Relaxed point defects in Gd3Al5O12 (Ia-3d)

Each is one defect in a periodic cell, named by the atoms that it adds and removes. Nearby atoms may have rearranged, and its site needn't be the most stable one. Unless it was free, the lattice is the bulk crystal's, which may come from another functional.

One Al vacancy (Al19Gd12O48, net moment 1 μB), relaxed in r2SCAN:
79
Lattice="6.0534 6.0534 -6.0534 6.0534 6.0534 6.0534 6.0534 -6.0534 6.0534" pbc="T T T"
O 7.304 3.651 -3.436
Al 3.051 3.041 -3.021
Gd 7.614 6.067 -2.986
O 9.488 4.818 -2.475
O 5.681 5.447 -1.808
Gd 6.04 2.988 -1.548
O 8.498 2.617 -1.254
O 3.676 3.521 -1.23
O 9.676 8.677 -1.23
O 7.843 6.414 -0.6
O 11.527 4.238 -0.388
Gd 3.025 1.534 -0.075
Al 9.113 1.464 -0.062
Al 6.053 5.999 -0.088
Al 12.1 6.022 0.029
Al 9.061 7.547 0.011
Gd 9.086 4.499 0.066
Al 12.067 0.077 0.215
O 11.617 10.35 0.241
O 5.463 1.809 0.385
O 6.628 4.269 0.367
O 1.752 -0.364 0.534
O 7.87 0.352 0.527
O 10.317 6.447 0.551
O 9.764 2.472 1.199
Al 6.066 3.049 1.505
Gd 12.092 3.076 1.548
Al 12.145 9.125 1.466
O 5.693 -0.586 1.778
O 12.447 5.435 1.8
O 11.729 0.594 1.887
O 8.942 4.627 2.241
O 9.471 -1.214 2.384
O 3.447 1.247 2.449
O 7.284 2.38 2.611
O 10.892 8.589 2.565
O 4.873 3.684 2.689
O 6.851 6.14 2.942
Al 3.021 -3.01 3.018
Al 4.555 -0.006 3.006
Gd 7.585 -0.02 3.006
Al 3.032 3.029 3.02
Al 9.119 2.988 2.983
Gd 10.385 6.037 3.013
Al 13.553 6.052 3.023
Al 10.578 -0.014 3.066
O 7.278 -2.418 3.419
O 13.374 2.419 3.422
O 10.898 3.507 3.473
O 14.73 4.838 3.614
O 9.449 1.203 3.668
O 8.862 7.433 3.758
O 12.438 6.659 4.242
O 5.689 0.567 4.251
Al 6.054 -3.056 4.541
Gd 6.044 2.84 4.509
Al 12.146 2.981 4.569
O 8.411 3.43 4.789
O 16.446 6.376 5.405
O 7.85 -0.373 5.485
O 10.301 5.653 5.487
O 6.597 -4.299 5.686
O 11.57 1.761 5.73
O 12.712 4.253 5.66
Gd 9.082 1.529 6.04
Al 9.04 4.547 6.017
Gd 15.124 4.504 6.03
Al 12.097 6.064 6.013
Al 9.09 -1.489 6.075
O 6.657 1.782 6.444
O 10.33 -0.359 6.664
O 8.51 -2.635 7.29
O 14.507 2.638 7.279
O 9.655 3.417 7.254
Gd 12.088 3.115 7.577
O 12.433 0.663 7.854
O 8.671 1.22 8.479
Gd 10.533 0.038 9.062
O 10.867 2.428 9.453
